Relaxed structures: Fm-3m AgBr(100) on Pm-3m BaSnO3(100)

5 cells of AgBr(100) on 5 of BaSnO3(100), with [03-1] along [012]; the film is strained by +1.6% and +1.6% in the plane and −1.3% along its normal. The learned potential PET-MAD placed the film on the substrate, for up to three pairs of terminations. DFT then relaxed up to 6 Å on each side of the interface, with the rest of the substrate held and the rest of the film rigid, and the same atoms of each slab alone.

The interface (40 Ag, 25 Ba, 40 Br, 75 O and 25 Sn atoms), relaxed in r2SCAN+rVV10:
205
Lattice="4.1233 8.2465 0 -8.2465 4.1233 0 0 0 56" pbc="T T F"
O -2.065 2.06 7.334
O -6.188 6.183 7.334
O -2.065 6.183 7.334
O 2.059 6.183 7.334
O -2.065 10.307 7.334
Ba -8.245 4.122 7.458
Ba -4.122 4.122 7.458
Ba 0.001 4.122 7.458
Ba -4.122 8.245 7.458
Ba 0.001 8.245 7.458
Sn -2.063 2.059 9.373
O 0 2.06 9.395
O -6.184 4.122 9.395
O -2.061 4.122 9.395
Sn -6.186 6.183 9.373
O -4.123 6.183 9.395
Sn -2.063 6.183 9.373
O 0 6.183 9.395
Sn 2.061 6.183 9.373
O -6.184 8.245 9.395
O -2.061 8.245 9.395
O 2.062 8.245 9.395
O -4.123 10.307 9.395
Sn -2.063 10.306 9.373
O 0 10.307 9.395
O -2.063 2.062 11.444
O -6.186 6.185 11.444
O -2.063 6.185 11.444
O 2.061 6.185 11.444
O -2.063 10.309 11.444
Ba -4.126 4.12 11.473
Ba -0.003 4.12 11.473
Ba -4.126 8.244 11.473
Ba -0.002 8.244 11.473
Ba 4.121 8.244 11.473
O -4.123 2.062 13.507
Sn -2.062 2.062 13.507
O 0 2.062 13.507
O -6.185 4.123 13.507
O -2.062 4.123 13.507
O 2.062 4.123 13.507
Sn -6.185 6.185 13.507
O -4.123 6.185 13.507
Sn -2.062 6.185 13.507
O 0 6.185 13.507
Sn 2.062 6.185 13.507
O -2.062 8.247 13.507
O 2.062 8.246 13.507
O -4.123 10.308 13.507
Sn -2.062 10.308 13.507
Ba 0 0 15.569
O -2.062 2.062 15.569
Ba -4.123 4.123 15.569
Ba 0 4.123 15.569
O -6.185 6.185 15.569
O -2.062 6.185 15.569
O 2.062 6.185 15.569
Ba -4.123 8.246 15.569
Ba 0 8.246 15.569
O -2.062 10.308 15.569
O -4.123 2.062 17.631
Sn -2.062 2.062 17.631
O 0 2.062 17.631
O -6.185 4.123 17.631
O -2.062 4.123 17.631
O 2.062 4.123 17.631
Sn -6.185 6.185 17.631
O -4.123 6.185 17.631
Sn -2.062 6.185 17.631
O 0 6.185 17.631
Sn 2.062 6.185 17.631
O -2.062 8.247 17.631
O 2.062 8.246 17.631
O -4.123 10.308 17.631
Sn -2.062 10.308 17.631
Ba 0 0 19.692
O -2.062 2.062 19.692
Ba -4.123 4.123 19.692
Ba 0 4.123 19.692
O -6.185 6.185 19.692
O -2.062 6.185 19.692
O 2.062 6.185 19.692
Ba -4.123 8.246 19.692
Ba 0 8.246 19.692
O -2.062 10.308 19.692
Sn -2.059 2.062 21.747
O 0.004 2.062 21.749
O -2.061 4.123 21.748
O 2.061 4.121 21.748
Sn -6.185 6.187 21.749
Sn -2.063 6.185 21.747
Sn 2.061 6.183 21.748
O -4.125 10.309 21.748
Sn -2.062 10.311 21.746
O -4.122 2.064 21.756
O -6.185 4.129 21.753
O -4.126 6.186 21.752
O -0.001 6.182 21.754
O -2.064 8.247 21.754
O 2.064 8.245 21.756
Ba -0.002 0 23.819
O -2.03 2.064 23.801
Ba -4.123 4.123 23.817
Ba -0.002 4.127 23.818
O -6.185 6.201 23.827
O -2.078 6.176 23.804
O 2.062 6.158 23.809
Ba -4.12 8.249 23.816
Ba 0.001 8.246 23.816
O -2.077 10.33 23.797
O -4.134 2.068 25.766
Sn -2.082 2.071 25.843
O -2.055 4.131 25.798
Sn -2.048 6.185 25.846
O 0.02 6.181 25.835
O -2.07 8.23 25.779
O 2.065 8.262 25.823
O -4.124 10.306 25.804
Sn -2.06 10.292 25.838
O -0.005 2.068 25.915
O -6.189 4.123 25.893
Sn -6.189 6.182 25.869
O -4.128 6.184 25.93
Sn 2.071 6.202 25.852
O 2.063 4.125 25.959
Ag -8.229 4.147 27.617
Ag 0.012 4.115 27.601
Ag -4.154 4.159 27.634
Ag -4.141 8.23 27.609
Ag 0.022 8.226 27.731
Br -2.256 2.174 28.51
Br -1.921 6.149 28.519
Br -2.083 10.136 28.482
Br -6.231 6.117 28.624
Br 2.18 6.365 28.556
Br -0.11 7.835 31.437
Br -0.832 2.027 31.628
Ag -3.786 2.402 31.588
Ag -0.468 4.897 31.599
Br -3.381 5.207 31.573
Ag -6.233 5.703 31.586
Ag 2.785 7.389 31.576
Ag -2.971 8.186 31.6
Br -5.805 8.591 31.582
Br -2.623 11.112 31.651
Ag -0.902 2.007 34.405
Br -3.788 2.419 34.405
Br -0.489 4.893 34.405
Ag -3.376 5.306 34.405
Br -6.262 5.718 34.405
Br 2.809 7.367 34.405
Ag -0.077 7.779 34.405
Br -2.963 8.192 34.405
Ag -5.849 8.604 34.405
Ag -2.551 11.078 34.405
Br -0.902 2.007 37.238
Ag -3.788 2.419 37.238
Ag -0.489 4.893 37.238
Br -3.376 5.306 37.238
Ag -6.262 5.718 37.238
Ag 2.809 7.367 37.238
Br -0.077 7.779 37.238
Ag -2.963 8.192 37.238
Br -5.849 8.604 37.238
Br -2.551 11.078 37.238
Ag -0.902 2.007 40.071
Br -3.788 2.419 40.071
Br -0.489 4.893 40.071
Ag -3.376 5.306 40.071
Br -6.262 5.718 40.071
Br 2.809 7.367 40.071
Ag -0.077 7.779 40.071
Br -2.963 8.192 40.071
Ag -5.849 8.604 40.071
Ag -2.551 11.078 40.071
Br -0.902 2.007 42.904
Ag -3.788 2.419 42.904
Ag -0.489 4.893 42.904
Br -3.376 5.306 42.904
Ag -6.262 5.718 42.904
Ag 2.809 7.367 42.904
Br -0.077 7.779 42.904
Ag -2.963 8.192 42.904
Br -5.849 8.604 42.904
Br -2.551 11.078 42.904
Br -3.775 2.427 45.684
Br -0.476 4.901 45.684
Br -6.249 5.725 45.684
Br 2.823 7.375 45.684
Br -2.95 8.199 45.684
Ag -0.887 2.016 45.867
Ag -3.361 5.315 45.867
Ag -0.063 7.789 45.867
Ag -5.835 8.614 45.867
Ag -2.537 11.088 45.867
Ag -3.781 2.423 48.439
Ag -0.482 4.897 48.439
Ag -6.255 5.722 48.439
Ag 2.816 7.371 48.439
Ag -2.956 8.196 48.439
Br -0.895 2.012 48.696
Br -3.369 5.311 48.696
Br -0.071 7.785 48.696
Br -5.843 8.61 48.696
Br -2.545 11.083 48.696

The strained slab of Fm-3m AgBr(100) alone (40 Ag and 40 Br atoms), relaxed in r2SCAN+rVV10:
80
Lattice="4.1233 8.2465 0 -8.2465 4.1233 0 0 0 33.6" pbc="T T F"
Br -3.386 2.768 6.798
Br -0.11 5.252 6.808
Br -5.868 6.102 6.78
Br 3.202 7.737 6.789
Br -2.564 8.576 6.785
Ag -0.373 2.485 7.136
Ag 0.464 8.257 7.145
Ag -6.098 3.361 7.179
Ag -2.829 5.839 7.17
Ag -5.297 9.11 7.16
Ag -3.83 2.396 9.598
Ag -0.533 4.873 9.61
Ag -6.311 5.694 9.583
Ag 2.762 7.346 9.592
Ag -3.006 8.166 9.587
Br -0.926 2.001 9.786
Br -3.42 5.293 9.785
Br -0.111 7.774 9.787
Br -5.877 8.594 9.787
Br -2.591 11.066 9.787
Ag -0.917 2.017 12.559
Br -3.804 2.429 12.559
Br -0.505 4.903 12.559
Ag -3.391 5.315 12.559
Br -6.277 5.727 12.559
Br 2.794 7.377 12.559
Ag -0.092 7.789 12.559
Br -2.979 8.201 12.559
Ag -5.865 8.614 12.559
Ag -2.567 11.088 12.559
Br -0.917 2.017 15.392
Ag -3.804 2.429 15.392
Ag -0.505 4.903 15.392
Br -3.391 5.315 15.392
Ag -6.277 5.727 15.392
Ag 2.794 7.377 15.392
Br -0.092 7.789 15.392
Ag -2.979 8.201 15.392
Br -5.865 8.614 15.392
Br -2.567 11.088 15.392
Ag -0.917 2.017 18.226
Br -3.804 2.429 18.226
Br -0.505 4.903 18.226
Ag -3.391 5.315 18.226
Br -6.277 5.727 18.226
Br 2.794 7.377 18.226
Ag -0.092 7.789 18.226
Br -2.979 8.201 18.226
Ag -5.865 8.614 18.226
Ag -2.567 11.088 18.226
Br -0.917 2.017 21.059
Ag -3.804 2.429 21.059
Ag -0.505 4.903 21.059
Br -3.391 5.315 21.059
Ag -6.277 5.727 21.059
Ag 2.794 7.377 21.059
Br -0.092 7.789 21.059
Ag -2.979 8.201 21.059
Br -5.865 8.614 21.059
Br -2.567 11.088 21.059
Br -3.79 2.436 23.838
Br -0.492 4.91 23.838
Br -6.264 5.735 23.838
Br 2.807 7.384 23.838
Br -2.966 8.209 23.838
Ag -0.903 2.026 24.021
Ag -3.377 5.325 24.021
Ag -0.078 7.799 24.021
Ag -5.851 8.623 24.021
Ag -2.553 11.097 24.021
Ag -3.796 2.433 26.594
Ag -0.498 4.907 26.594
Ag -6.271 5.731 26.594
Ag 2.801 7.38 26.594
Ag -2.972 8.205 26.594
Br -0.911 2.022 26.85
Br -3.385 5.32 26.85
Br -0.087 7.794 26.85
Br -5.859 8.619 26.85
Br -2.56 11.093 26.85

The interface (40 Ag, 25 Ba, 40 Br, 75 O and 25 Sn atoms), relaxed in r2SCAN+rVV10:
205
Lattice="4.1233 8.2465 0 -8.2465 4.1233 0 0 0 56" pbc="T T F"
Sn -2.063 2.06 7.196
O -0.001 2.059 7.177
O -6.182 4.122 7.177
O -2.059 4.122 7.177
Sn -6.187 6.184 7.196
O -4.124 6.182 7.177
Sn -2.063 6.184 7.196
O -0.001 6.182 7.177
Sn 2.06 6.184 7.196
O -6.182 8.245 7.177
O -2.059 8.245 7.177
O 2.064 8.245 7.177
O -4.124 10.306 7.177
Sn -2.063 10.307 7.196
O -0.001 10.306 7.177
O -2.062 2.061 9.222
Ba -4.125 4.12 9.168
Ba -0.002 4.12 9.168
O -6.185 6.184 9.222
O -2.062 6.184 9.222
O 2.062 6.184 9.222
Ba -4.125 8.243 9.168
Ba -0.002 8.243 9.168
Ba 4.122 8.243 9.168
O -2.062 10.307 9.222
O -4.123 2.061 11.278
Sn -2.061 2.06 11.284
O 0.001 2.061 11.278
O -6.183 4.122 11.279
O -2.059 4.122 11.279
Sn -6.184 6.183 11.284
O -4.123 6.184 11.278
Sn -2.061 6.183 11.284
O 0.001 6.184 11.278
Sn 2.062 6.183 11.284
O -6.183 8.245 11.279
O -2.059 8.245 11.279
O 2.064 8.245 11.279
O -4.122 10.308 11.278
Sn -2.061 10.306 11.284
Ba 0 0 13.338
O -2.062 2.062 13.338
Ba -4.123 4.123 13.338
Ba 0 4.123 13.338
O -6.185 6.185 13.338
O -2.062 6.185 13.338
O 2.062 6.185 13.338
Ba -4.123 8.246 13.338
Ba 0 8.246 13.338
O -2.062 10.308 13.338
O -4.123 2.062 15.4
Sn -2.062 2.062 15.4
O 0 2.062 15.4
O -6.185 4.123 15.4
O -2.062 4.123 15.4
O 2.062 4.123 15.4
Sn -6.185 6.185 15.4
O -4.123 6.185 15.4
Sn -2.062 6.185 15.4
O 0 6.185 15.4
Sn 2.062 6.185 15.4
O -2.062 8.247 15.4
O 2.062 8.246 15.4
O -4.123 10.308 15.4
Sn -2.062 10.308 15.4
Ba 0 0 17.462
O -2.062 2.062 17.462
Ba -4.123 4.123 17.462
Ba 0 4.123 17.462
O -6.185 6.185 17.462
O -2.062 6.185 17.462
O 2.062 6.185 17.462
Ba -4.123 8.246 17.462
Ba 0 8.246 17.462
O -2.062 10.308 17.462
O -4.123 2.062 19.523
Sn -2.062 2.062 19.523
O 0 2.062 19.523
O -6.185 4.123 19.523
O -2.062 4.123 19.523
O 2.062 4.123 19.523
Sn -6.185 6.185 19.523
O -4.123 6.185 19.523
Sn -2.062 6.185 19.523
O 0 6.185 19.523
Sn 2.062 6.185 19.523
O -2.062 8.247 19.523
O 2.062 8.246 19.523
O -4.123 10.308 19.523
Sn -2.062 10.308 19.523
Ba -0.001 0 21.572
O -2.072 2.07 21.59
Ba -4.12 4.119 21.571
Ba -0.004 4.123 21.568
O -6.183 6.174 21.573
O -2.059 6.174 21.579
O 2.044 6.214 21.574
Ba -4.121 8.247 21.564
Ba -0.002 8.25 21.574
O -2.038 10.291 21.584
O -0.011 2.051 23.638
O -6.172 4.119 23.598
O 2.054 4.122 23.556
Sn -6.177 6.184 23.633
O -4.098 6.185 23.63
O -0.019 6.188 23.633
Sn 2.048 6.189 23.638
O -4.132 10.318 23.584
O -4.112 2.061 23.69
Sn -2.057 2.065 23.674
O -2.062 4.121 23.694
Sn -2.061 6.184 23.655
O -2.054 8.239 23.659
O 2.044 8.257 23.67
Sn -2.067 10.301 23.657
Ba -4.217 4.099 25.613
Ba 0.067 4.107 25.607
O -6.152 6.2 25.636
Ba -4.196 8.315 25.559
Ba -4.091 12.347 25.614
O 2.052 6.114 25.653
O -1.99 6.185 25.724
Ba 0.036 8.256 25.658
O -2.117 10.351 25.68
O -2.05 2.037 25.754
Ag -2.409 6.409 27.811
Ag -1.772 1.978 27.986
Br -4.464 2.491 28.741
Br -7.09 5.745 28.715
Br 2.419 7.478 28.731
Br -0.966 4.52 28.92
Br -3.818 8.235 28.939
Ag -3.082 11.081 28.905
Ag 1.714 4.858 29.036
Ag -4.563 5.198 29.234
Ag -6.889 5.682 31.611
Ag 2.264 7.359 31.638
Br -0.59 7.649 31.637
Br -1.485 1.938 31.713
Ag -4.293 2.24 31.657
Br 1.929 4.387 31.749
Br -3.044 11.051 31.707
Ag -0.974 4.794 31.753
Br -3.844 5.246 31.773
Ag -3.368 8.14 31.766
Ag -1.438 1.932 34.531
Br -4.325 2.345 34.531
Ag 1.86 4.406 34.531
Br -1.026 4.819 34.531
Ag -3.912 5.231 34.531
Br -6.799 5.643 34.531
Br 2.272 7.293 34.531
Ag -0.614 7.705 34.531
Br -3.5 8.117 34.531
Ag -3.088 11.004 34.531
Br -1.438 1.932 37.364
Ag -4.325 2.345 37.364
Br 1.86 4.406 37.364
Ag -1.026 4.819 37.364
Br -3.912 5.231 37.364
Ag -6.799 5.643 37.364
Ag 2.272 7.293 37.364
Br -0.614 7.705 37.364
Ag -3.5 8.117 37.364
Br -3.088 11.004 37.364
Ag -1.438 1.932 40.197
Br -4.325 2.345 40.197
Ag 1.86 4.406 40.197
Br -1.026 4.819 40.197
Ag -3.912 5.231 40.197
Br -6.799 5.643 40.197
Br 2.272 7.293 40.197
Ag -0.614 7.705 40.197
Br -3.5 8.117 40.197
Ag -3.088 11.004 40.197
Br -1.438 1.932 43.031
Ag -4.325 2.345 43.031
Br 1.86 4.406 43.031
Ag -1.026 4.819 43.031
Br -3.912 5.231 43.031
Ag -6.799 5.643 43.031
Ag 2.272 7.293 43.031
Br -0.614 7.705 43.031
Ag -3.5 8.117 43.031
Br -3.088 11.004 43.031
Br -4.312 2.352 45.81
Br -1.013 4.826 45.81
Br -6.786 5.651 45.81
Br 2.286 7.3 45.81
Br -3.487 8.125 45.81
Ag -1.424 1.942 45.993
Ag 1.874 4.416 45.993
Ag -3.898 5.24 45.993
Ag -0.6 7.715 45.993
Ag -3.074 11.013 45.993
Ag -4.318 2.349 48.566
Ag -1.019 4.822 48.566
Ag -6.792 5.647 48.566
Ag 2.28 7.296 48.566
Ag -3.493 8.121 48.566
Br -1.432 1.938 48.822
Br 1.866 4.412 48.822
Br -3.906 5.236 48.822
Br -0.608 7.71 48.822
Br -3.082 11.009 48.822
